Relaxed structures from a DFT study of Cr on Ga's site at the threading mixed (a+c) dislocation in GaN (P63mc)

They can include metastable forms and reference structures, such as a clean host or a free molecule. Learned potentials proposed many of the starting structures, and made any amorphous part.

The defect in the dipole's cell (CrGa335N336, charge +1, net moment 2 μB), relaxed in r2SCAN:
672
Lattice="19.2073 -19.3712 2.4399 18.9034 19.3712 -3.2153 0 0 10.3674" pbc="T T T"
N 16.953 11.998 -1.864
N 21.709 9.216 -1.778
N 20.169 11.986 -1.758
N 23.337 11.996 -1.797
N 15.478 14.848 -1.803
N 18.728 14.77 -1.656
N 21.922 14.763 -1.638
Ga 28.039 7.448 -1.514
Ga 13.678 10.165 -1.548
Ga 26.449 10.164 -1.378
N 20.629 17.536 -1.431
N 17.451 17.572 -1.437
Ga 16.893 10.119 -1.274
Ga 15.339 12.948 -1.311
Ga 24.908 7.429 -1.205
Ga 23.297 10.161 -1.183
Ga 24.938 12.916 -1.19
Ga 26.606 4.725 -1.126
Ga 18.545 7.351 -1.141
Ga 21.754 7.39 -1.087
Ga 20.114 10.134 -1.15
Ga 18.575 12.899 -1.127
Ga 21.775 12.908 -1.092
Ga 17.158 15.697 -0.995
Ga 20.333 4.614 -0.912
Ga 23.504 4.65 -0.937
Ga 20.363 15.671 -0.938
Ga 28.567 2.104 -0.807
Ga 25.454 1.917 -0.687
Ga 19.088 18.45 -0.71
Ga 35.36 0.968 -0.619
Ga 32.267 1.226 -0.584
Ga 19.142 1.822 -0.622
Ga 22.301 1.866 -0.628
Ga 30.323 -0.532 -0.472
N 32.555 4.765 -0.395
Ga 21.058 -0.928 -0.292
Ga 24.218 -0.889 -0.315
Ga 27.357 -0.807 -0.317
N 7.08 4.644 -0.281
Ga 12.852 0.538 -0.129
Ga 34.173 3.791 -0.116
N 10.354 4.578 -0.113
N 8.862 7.401 -0.062
Ga 26.213 -3.632 0.028
Ga 9.884 0.842 0.028
Ga 3.572 0.919 0.05
Ga 6.734 0.913 0.036
N 31.312 -4.386 0.14
N 10.524 10.214 0.102
N 12.119 7.328 0.221
Ga 16.792 -3.802 0.314
Ga 29.488 -3.561 0.26
Ga 5.446 3.697 0.262
Ga 8.655 3.666 0.33
N 29.552 4.798 0.259
Ga 28.023 -6.376 0.361
N 13.718 4.41 0.403
N 27.978 7.47 0.425
N 13.722 10.184 0.425
Ga 7.212 6.471 0.453
Ga 11.928 3.576 0.557
Ga 10.429 6.415 0.64
N 15.329 7.286 0.592
N 26.404 10.184 0.566
Ga 31.275 -6.293 0.736
N 12.202 -4.773 0.719
Ga 31.186 4.086 0.712
N 24.89 7.419 0.741
N 16.916 10.126 0.692
N 15.374 12.974 0.656
Ga 15.397 -6.59 0.828
N 26.593 4.692 0.815
N 18.565 7.332 0.823
N 20.114 10.137 0.807
N 23.277 10.168 0.767
N 18.572 12.919 0.833
N 24.893 12.947 0.758
N 10.642 -7.439 0.876
N 17.131 4.505 0.928
Ga 29.603 6.612 0.875
N 21.759 7.376 0.867
Ga 12.081 9.207 0.869
N 21.749 12.93 0.862
N 33.477 -1.651 1.014
N 20.364 4.581 1.049
N 23.524 4.623 1.014
Ga 13.673 6.29 1.018
N 17.133 15.729 0.966
N 20.323 15.705 1.019
N 28.668 2.016 1.136
Ga 28.016 9.278 1.053
Ga 13.696 12.055 1.079
N 7.55 -7.388 1.229
Ga 13.845 -4.064 1.18
Ga 15.277 9.175 1.191
N 19.038 18.493 1.244
Ga 12.275 -6.584 1.327
N 9.225 -4.666 1.26
Ga 33.129 -3.537 1.26
N 35.36 1.026 1.339
N 32.245 1.342 1.333
N 19.174 1.779 1.338
N 22.34 1.833 1.33
N 25.507 1.877 1.272
Ga 26.498 6.539 1.311
Ga 24.876 9.253 1.336
N 30.296 -0.505 1.448
N 16.015 1.635 1.352
Ga 28.191 3.843 1.399
Ga 16.951 6.4 1.405
Ga 18.509 9.2 1.404
Ga 16.934 11.982 1.353
Ga 23.339 11.995 1.436
Ga 15.454 14.8 1.409
Ga 10.691 -9.239 1.492
N 6.159 -4.607 1.49
Ga 20.188 6.451 1.548
Ga 23.367 6.482 1.518
Ga 21.715 9.227 1.452
Ga 20.157 11.978 1.468
N 11.202 -1.985 1.558
N 24.248 -0.922 1.639
N 27.38 -0.843 1.632
Ga 15.609 3.507 1.589
Ga 18.706 14.744 1.565
Ga 21.904 14.747 1.591
N 8.058 -1.849 1.678
N 14.765 -1.368 1.702
N 17.907 -1.06 1.723
N 21.086 -0.967 1.665
Ga 18.811 3.651 1.745
Ga 25.132 3.737 1.683
Ga 9.163 -6.503 1.772
Ga 10.83 -3.822 1.843
N 4.895 -1.832 1.756
Ga 35.145 -0.86 1.753
N 12.835 0.569 1.801
Ga 21.995 3.699 1.771
N 34.142 3.867 1.817
Ga 17.43 17.532 1.787
Ga 20.603 17.512 1.796
N 23.036 -3.711 1.947
Ga 32.111 -0.584 1.905
N 19.876 -3.752 2.02
N 26.244 -3.667 1.989
N 3.595 0.943 2.005
N 6.758 0.94 1.991
N 9.899 0.883 1.979
Ga 27.162 1.042 1.992
Ga 30.371 1.505 2.033
N 23.07 -14.723 2.122
Ga 7.766 -3.708 2.128
Ga 17.673 0.827 2.104
Ga 20.809 0.909 2.08
Ga 23.972 0.951 2.051
Ga 33.866 2.017 2.135
N 19.9 -14.721 2.191
N 21.624 -6.487 2.188
N 24.819 -6.455 2.173
Ga 4.631 -3.691 2.25
N 29.506 -3.538 2.201
Ga 14.656 0.575 2.248
N 5.47 3.721 2.22
N 21.63 -11.979 2.269
N 24.829 -11.965 2.252
N 23.27 -9.223 2.26
N 26.489 -9.192 2.321
N 28.06 -6.389 2.327
N 16.772 -3.886 2.251
N 8.686 3.701 2.292
N 16.783 -14.658 2.384
N 18.473 -11.97 2.429
N 20.093 -9.248 2.357
N 18.473 -6.542 2.369
Ga 19.557 -1.886 2.439
Ga 22.718 -1.84 2.386
Ga 25.88 -1.788 2.384
Ga 29.053 -1.653 2.373
Ga 12.879 -1.399 2.402
Ga 9.706 -1.002 2.381
Ga 6.522 -0.93 2.447
N 7.234 6.491 2.414
Ga 19.617 -18.453 2.527
Ga 16.392 -2.038 2.53
Ga 3.349 -0.924 2.487
N 11.961 3.598 2.515
N 31.063 3.752 2.524
N 16.933 -9.262 2.614
N 10.464 6.434 2.607
Ga 21.48 -15.683 2.724
N 15.328 -11.945 2.744
N 31.343 -6.286 2.713
Ga 21.493 -4.623 2.689
Ga 24.669 -4.582 2.669
Ga 11.565 1.701 2.712
Ga 2.051 1.848 2.733
Ga 8.387 1.819 2.722
Ga 5.216 1.852 2.709
Ga 18.343 -15.675 2.84
Ga 23.239 -7.369 2.844
N 15.339 -6.564 2.766
Ga 27.926 -4.49 2.8
N 29.543 6.541 2.813
N 12.117 9.203 2.842
Ga 20.064 -12.917 2.94
Ga 23.225 -12.905 2.852
Ga 21.698 -10.152 2.936
Ga 24.876 -10.122 2.911
Ga 20.089 -7.41 2.948
Ga 26.444 -7.322 2.902
Ga 18.389 -4.686 2.855
Ga 7.102 4.616 2.941
Ga 32.673 4.684 2.865
Ga 28.085 -10.11 3.038
N 13.784 -9.243 3.004
N 13.728 -3.784 2.998
N 13.735 6.301 2.996
N 27.968 9.244 2.994
Ga 18.553 -10.162 3.114
Ga 29.678 -7.269 3.145
Ga 10.361 4.534 3.1
N 13.716 12.072 3.053
Ga 16.94 -12.882 3.174
N 12.2 -11.898 3.193
Ga 16.967 -7.443 3.23
N 33.116 -3.522 3.215
Ga 8.852 7.383 3.154
N 15.306 9.175 3.163
N 12.213 -6.53 3.267
Ga 15.318 -4.724 3.324
N 28.098 3.744 3.34
N 26.447 6.49 3.254
N 24.85 9.234 3.283
Ga 10.489 10.198 3.314
N 16.952 11.999 3.32
Ga 15.411 -10.146 3.44
N 10.635 -9.209 3.433
Ga 31.372 -4.43 3.377
N 16.978 6.38 3.371
Ga 12.08 7.301 3.431
N 18.523 9.197 3.365
N 21.709 9.216 3.406
N 20.169 11.986 3.425
N 23.336 11.996 3.386
N 15.474 14.852 3.381
N 15.541 3.52 3.525
Ga 29.695 4.755 3.499
N 20.179 6.427 3.505
N 23.337 6.449 3.468
N 18.726 14.771 3.527
N 21.921 14.764 3.546
Ga 13.826 -12.805 3.584
N 25.071 3.682 3.63
Ga 13.757 4.419 3.64
Ga 13.677 10.166 3.635
Ga 13.838 -7.445 3.663
N 9.103 -6.463 3.716
N 35.098 -0.816 3.706
N 18.769 3.62 3.704
N 21.949 3.655 3.725
Ga 28.038 7.455 3.67
N 17.445 17.573 3.746
N 10.735 -3.74 3.778
N 32.072 -0.556 3.846
Ga 15.295 7.291 3.803
Ga 26.448 10.167 3.806
N 20.627 17.536 3.753
Ga 12.264 -10.105 3.862
Ga 16.892 10.12 3.909
Ga 15.338 12.949 3.871
Ga 12.35 -4.728 3.965
N 20.759 0.86 4.034
N 23.917 0.899 4.008
N 27.107 0.99 3.963
N 30.299 1.388 3.977
Ga 18.546 7.352 4.043
Ga 24.909 7.429 3.979
Ga 20.113 10.134 4.034
Ga 23.297 10.161 4
Ga 24.938 12.918 3.993
Ga 10.707 -7.415 4.12
N 7.699 -3.659 4.074
N 17.626 0.787 4.054
N 33.84 2.093 4.092
Ga 17.083 4.555 4.141
Ga 26.614 4.724 4.052
Ga 21.755 7.39 4.097
Ga 18.574 12.899 4.057
Ga 21.775 12.908 4.092
N 4.578 -3.652 4.201
Ga 33.457 -1.727 4.233
N 14.62 0.548 4.181
Ga 23.508 4.651 4.246
Ga 17.156 15.697 4.189
Ga 20.362 15.671 4.246
N 22.671 -1.889 4.341
N 25.839 -1.841 4.338
N 28.992 -1.732 4.338
N 12.826 -1.327 4.338
N 9.647 -0.951 4.34
Ga 20.334 4.614 4.272
N 19.508 -1.94 4.394
N 3.295 -0.882 4.441
N 6.462 -0.883 4.403
Ga 28.596 2.111 4.394
N 19.632 -18.421 4.482
Ga 7.575 -7.383 4.469
Ga 9.254 -4.689 4.503
N 16.392 -2.115 4.481
Ga 25.462 1.92 4.493
Ga 19.085 18.45 4.473
N 21.446 -4.662 4.642
N 24.646 -4.614 4.629
Ga 35.344 0.969 4.559
Ga 32.205 1.271 4.564
Ga 15.99 1.711 4.574
Ga 19.144 1.822 4.562
Ga 22.304 1.867 4.555
N 21.495 -15.66 4.677
Ga 6.152 -4.621 4.725
Ga 30.3 -0.467 4.729
N 11.502 1.784 4.67
N 1.996 1.888 4.687
N 5.168 1.892 4.664
N 8.346 1.867 4.679
N 18.343 -15.643 4.788
N 23.234 -12.889 4.806
N 23.221 -7.384 4.799
N 18.315 -4.742 4.8
N 27.923 -4.536 4.77
Ga 11.15 -2.071 4.791
N 32.57 4.781 4.8
N 20.055 -12.901 4.889
N 21.684 -10.149 4.888
N 24.883 -10.118 4.869
N 20.046 -7.429 4.896
N 26.451 -7.336 4.866
Ga 8.027 -1.882 4.905
Ga 14.737 -1.285 4.939
Ga 17.885 -0.998 4.944
Ga 21.06 -0.927 4.891
Ga 24.22 -0.888 4.867
Ga 27.358 -0.805 4.855
N 7.08 4.644 4.902
N 28.11 -10.108 5.004
Ga 4.867 -1.853 4.984
N 16.909 -12.862 5.115
N 18.517 -10.162 5.059
N 29.716 -7.282 5.118
Ga 12.852 0.538 5.055
Ga 34.177 3.793 5.067
N 10.354 4.578 5.071
N 8.862 7.402 5.121
Ga 18.104 -17.506 5.247
N 16.9 -7.473 5.173
Ga 23.01 -3.678 5.174
Ga 26.213 -3.63 5.212
Ga 9.883 0.842 5.211
Ga 3.57 0.919 5.233
Ga 6.734 0.913 5.22
N 15.202 -4.814 5.262
N 31.311 -4.386 5.321
Ga 19.862 -3.712 5.252
N 10.524 10.216 5.286
Ga 19.958 -14.754 5.426
Ga 23.109 -14.749 5.352
N 15.355 -10.164 5.382
Ga 21.624 -6.461 5.42
Ga 24.802 -6.429 5.399
Ga 29.487 -3.549 5.434
Ga 5.446 3.697 5.445
N 29.553 4.804 5.443
N 12.119 7.329 5.405
N 13.759 -12.851 5.524
Ga 21.663 -11.989 5.502
Ga 24.841 -11.974 5.477
Ga 23.277 -9.213 5.49
Ga 26.476 -9.187 5.543
Ga 28.024 -6.373 5.546
Ga 16.793 -3.8 5.497
Ga 8.655 3.666 5.513
Ga 16.864 -14.704 5.624
Ga 20.121 -9.238 5.594
N 13.765 -7.48 5.604
Ga 18.495 -6.511 5.61
N 13.718 4.41 5.587
Ga 7.212 6.472 5.637
N 27.98 7.471 5.611
N 13.722 10.184 5.608
Ga 18.528 -11.985 5.668
Ga 11.928 3.576 5.74
N 12.202 -10.137 5.801
Ga 10.429 6.415 5.824
N 15.329 7.286 5.776
N 26.405 10.184 5.75
N 15.375 12.972 5.839
Ga 16.984 -9.268 5.855
Ga 31.274 -6.29 5.918
N 12.203 -4.771 5.903
Ga 31.186 4.079 5.861
N 24.891 7.418 5.925
N 16.916 10.125 5.875
N 24.894 12.947 5.942
Ga 15.399 -11.973 5.986
Ga 15.398 -6.587 6.011
N 26.598 4.688 5.995
N 18.566 7.332 6.006
N 20.114 10.136 5.991
N 23.277 10.168 5.951
N 18.573 12.918 6.017
N 21.749 12.929 6.045
N 10.642 -7.436 6.06
N 17.131 4.505 6.112
Ga 29.607 6.615 6.057
N 21.76 7.375 6.051
Ga 12.081 9.208 6.053
N 17.135 15.727 6.15
Ga 13.843 -9.268 6.248
N 33.454 -1.642 6.201
N 20.366 4.581 6.232
N 23.527 4.622 6.198
Ga 13.673 6.29 6.202
Ga 28.017 9.279 6.237
N 20.324 15.705 6.202
Ga 13.698 12.054 6.263
Ga 12.272 -11.929 6.434
N 7.549 -7.386 6.412
N 9.225 -4.665 6.444
Ga 13.846 -4.062 6.364
Ga 33.118 -3.538 6.436
N 28.711 2.008 6.379
Ga 15.277 9.174 6.375
N 19.041 18.493 6.427
Ga 12.275 -6.582 6.511
N 35.352 1.023 6.518
N 32.221 1.361 6.54
N 16.016 1.635 6.536
N 19.175 1.779 6.521
N 22.344 1.833 6.513
N 25.518 1.878 6.454
Ga 26.499 6.538 6.492
Ga 24.877 9.253 6.52
Ga 16.936 11.98 6.537
Ga 28.196 3.851 6.587
Ga 16.952 6.4 6.588
Ga 18.509 9.2 6.588
Ga 21.715 9.227 6.636
Ga 23.339 11.994 6.62
Ga 15.46 14.795 6.593
Ga 10.691 -9.236 6.675
N 6.158 -4.606 6.674
N 11.202 -1.984 6.742
N 30.264 -0.398 6.676
Ga 20.188 6.451 6.732
Ga 23.368 6.482 6.702
Ga 20.158 11.977 6.651
Ga 18.708 14.743 6.749
N 21.086 -0.966 6.848
N 24.248 -0.922 6.822
N 27.369 -0.847 6.802
Ga 15.61 3.507 6.772
Ga 21.905 14.747 6.775
N 4.894 -1.831 6.94
N 8.057 -1.849 6.862
N 14.765 -1.368 6.885
N 17.907 -1.06 6.906
Ga 35.137 -0.862 6.936
Ga 18.812 3.651 6.929
Ga 25.135 3.737 6.868
Ga 9.163 -6.502 6.956
Ga 10.83 -3.822 7.027
N 12.835 0.57 6.985
Ga 21.997 3.699 6.954
N 34.138 3.864 7.001
Ga 17.436 17.53 6.97
Ga 20.605 17.511 6.98
N 23.036 -3.71 7.13
Ga 32.088 -0.58 7.092
N 18.043 -17.458 7.201
N 19.876 -3.752 7.204
N 26.243 -3.666 7.173
N 3.594 0.943 7.188
N 6.758 0.941 7.175
N 9.898 0.883 7.163
Ga 23.976 0.952 7.234
Ga 27.159 1.026 7.181
Cr 30.425 1.591 7.249
N 23.07 -14.723 7.306
Ga 7.766 -3.707 7.312
Ga 17.674 0.827 7.288
Ga 20.811 0.909 7.264
Ga 33.882 2.018 7.323
N 19.9 -14.721 7.375
N 24.829 -11.964 7.436
N 23.271 -9.222 7.444
N 21.625 -6.487 7.372
N 24.82 -6.455 7.356
N 16.772 -3.885 7.435
Ga 4.63 -3.691 7.434
N 29.506 -3.509 7.369
Ga 14.657 0.575 7.431
N 5.47 3.721 7.403
N 21.63 -11.979 7.453
N 20.093 -9.247 7.541
N 26.49 -9.189 7.505
N 28.064 -6.38 7.511
N 8.686 3.701 7.476
N 16.784 -14.656 7.567
N 18.474 -11.969 7.613
N 18.474 -6.541 7.553
Ga 19.557 -1.886 7.623
Ga 22.717 -1.839 7.57
Ga 25.876 -1.79 7.57
Ga 29.033 -1.629 7.552
Ga 12.879 -1.399 7.585
Ga 9.706 -1.002 7.564
Ga 6.521 -0.93 7.631
N 7.234 6.491 7.597
Ga 19.612 -18.453 7.709
Ga 16.393 -2.038 7.714
Ga 3.348 -0.923 7.671
N 11.961 3.598 7.699
N 31.033 3.668 7.679
N 16.935 -9.26 7.798
N 10.464 6.434 7.79
Ga 21.479 -15.683 7.907
N 15.332 -11.94 7.93
N 15.34 -6.563 7.95
N 31.344 -6.284 7.897
Ga 21.493 -4.623 7.873
Ga 24.67 -4.582 7.853
Ga 11.565 1.701 7.896
Ga 2.05 1.847 7.917
Ga 8.387 1.819 7.906
Ga 5.215 1.852 7.893
Ga 18.342 -15.675 8.022
Ga 23.225 -12.905 8.035
Ga 23.239 -7.369 8.027
Ga 18.389 -4.685 8.039
Ga 27.934 -4.476 7.98
Ga 32.651 4.648 8.042
N 29.548 6.521 7.996
N 12.117 9.202 8.025
Ga 20.065 -12.917 8.124
Ga 21.699 -10.152 8.12
Ga 24.877 -10.121 8.095
Ga 20.09 -7.41 8.132
Ga 26.447 -7.318 8.085
Ga 7.101 4.616 8.124
Ga 28.085 -10.109 8.221
N 13.786 -9.242 8.188
N 13.728 -3.783 8.182
N 13.734 6.3 8.18
N 27.97 9.238 8.178
N 13.717 12.071 8.236
Ga 18.553 -10.161 8.298
Ga 29.679 -7.267 8.328
Ga 10.361 4.534 8.283
Ga 8.851 7.382 8.338
N 15.306 9.175 8.347
Ga 16.941 -12.881 8.358
N 12.203 -11.895 8.376
Ga 16.968 -7.442 8.414
N 33.125 -3.526 8.396
N 26.445 6.488 8.436
N 12.213 -6.529 8.45
Ga 15.318 -4.723 8.508
N 28.084 3.745 8.524
N 18.523 9.197 8.549
N 24.85 9.233 8.466
Ga 10.489 10.197 8.497
Ga 15.412 -10.144 8.625
N 10.635 -9.208 8.617
Ga 31.386 -4.433 8.569
N 16.978 6.38 8.554
Ga 12.079 7.3 8.614
N 15.54 3.52 8.709
Ga 29.688 4.739 8.693
N 20.179 6.427 8.689
N 23.336 6.448 8.652
Ga 13.829 -12.799 8.772
Ga 13.839 -7.444 8.847
N 25.067 3.68 8.814
Ga 13.757 4.419 8.824
N 9.104 -6.463 8.899
N 35.105 -0.817 8.888
N 18.768 3.62 8.887
N 21.947 3.654 8.908
Ga 12.265 -10.103 9.045
N 10.735 -3.74 8.962
N 32.086 -0.575 9.026
Ga 15.295 7.291 8.986
Ga 12.35 -4.727 9.148
N 27.087 0.976 9.137
N 30.298 1.358 9.085
N 17.625 0.787 9.238
N 20.757 0.859 9.218
N 23.911 0.897 9.19
Ga 10.707 -7.414 9.304
N 7.7 -3.659 9.258
N 33.859 2.089 9.263
Ga 17.083 4.555 9.325
N 4.579 -3.652 9.385
Ga 33.475 -1.743 9.417
N 14.62 0.547 9.364
N 22.669 -1.891 9.525
N 25.837 -1.842 9.526
N 28.97 -1.741 9.505
N 12.826 -1.327 9.521
N 9.647 -0.951 9.524
N 19.507 -1.941 9.578
N 3.296 -0.882 9.625
N 6.462 -0.883 9.587
N 19.629 -18.422 9.665
Ga 7.575 -7.384 9.653
Ga 9.254 -4.689 9.687
N 16.391 -2.116 9.665
N 21.445 -4.663 9.825
N 24.646 -4.615 9.813
Ga 15.989 1.71 9.758
N 5.169 1.892 9.848
N 21.493 -15.66 9.861
Ga 6.153 -4.621 9.909
N 11.502 1.784 9.854
N 1.999 1.888 9.87
N 8.346 1.867 9.863
N 18.338 -15.644 9.972
N 23.233 -12.889 9.99
N 23.221 -7.384 9.982
N 26.451 -7.336 10.049
N 18.314 -4.744 9.984
N 27.925 -4.538 9.952
Ga 11.15 -2.071 9.975
N 20.053 -12.902 10.073
N 21.683 -10.15 10.071
N 24.882 -10.118 10.053
N 20.045 -7.431 10.08
Ga 8.027 -1.882 10.088
Ga 14.736 -1.285 10.123
Ga 17.884 -0.999 10.128
N 18.515 -10.164 10.243
N 28.11 -10.108 10.187
Ga 4.868 -1.854 10.168
N 16.904 -12.864 10.299
N 29.717 -7.282 10.302
Ga 18.103 -17.506 10.43
N 16.898 -7.477 10.357
N 15.202 -4.816 10.446
Ga 19.861 -3.713 10.436
Ga 23.01 -3.678 10.357
Ga 23.108 -14.75 10.535
Ga 19.955 -14.755 10.609
N 15.35 -10.175 10.567
Ga 21.623 -6.462 10.604
Ga 24.801 -6.43 10.583
N 13.744 -12.879 10.712
Ga 21.661 -11.99 10.685
Ga 24.84 -11.975 10.661
Ga 23.276 -9.214 10.674
Ga 26.475 -9.188 10.726
Ga 16.86 -14.705 10.81
Ga 20.119 -9.239 10.777
N 13.764 -7.484 10.787
Ga 18.493 -6.514 10.794
Ga 18.525 -11.986 10.852
N 12.201 -10.145 10.984
Ga 16.979 -9.274 11.039
Ga 15.389 -11.987 11.17
Ga 13.841 -9.272 11.432
Ga 12.269 -11.936 11.621
N 18.051 -17.458 12.382
